Relaxed surfaces of Ta4N5 (I4/m)

Miller indices refer to the conventional cell with roughly a = 6.9 Å, c = 4.3 Å. A slab's termination, or an adsorbate's site, needn't be the most stable one. Unless it was free, the lattice is the bulk crystal's, which may come from another functional.

A (001) slab (20 N and 16 Ta atoms), relaxed in RPBE:
36
Lattice="6.9229 0 0 0 6.9229 0 0 0 21.3649" pbc="T T F"
N 0 0 7.236
N 4.14 1.284 7.353
N 1.284 2.783 7.353
N 5.639 4.14 7.353
N 2.783 5.639 7.353
Ta 2.071 0.833 7.567
Ta 6.09 2.071 7.567
Ta 0.833 4.851 7.567
Ta 4.851 6.09 7.567
N 2.132 0.636 9.605
Ta 4.155 1.516 9.553
N 6.286 2.132 9.605
Ta 1.516 2.768 9.553
N 3.461 3.461 9.623
Ta 5.407 4.155 9.553
N 0.636 4.791 9.605
Ta 2.768 5.407 9.553
N 4.791 6.286 9.605
N 0 0 11.742
Ta 1.946 0.694 11.812
N 4.098 1.329 11.76
Ta 6.229 1.946 11.812
N 1.329 2.825 11.76
N 5.594 4.098 11.76
Ta 0.694 4.977 11.812
N 2.825 5.594 11.76
Ta 4.977 6.229 11.812
Ta 4.294 1.39 13.798
Ta 1.39 2.629 13.798
Ta 5.533 4.294 13.798
Ta 2.629 5.533 13.798
N 2.177 0.678 14.012
N 6.244 2.177 14.012
N 0.678 4.746 14.012
N 4.746 6.244 14.012
N 3.461 3.461 14.129
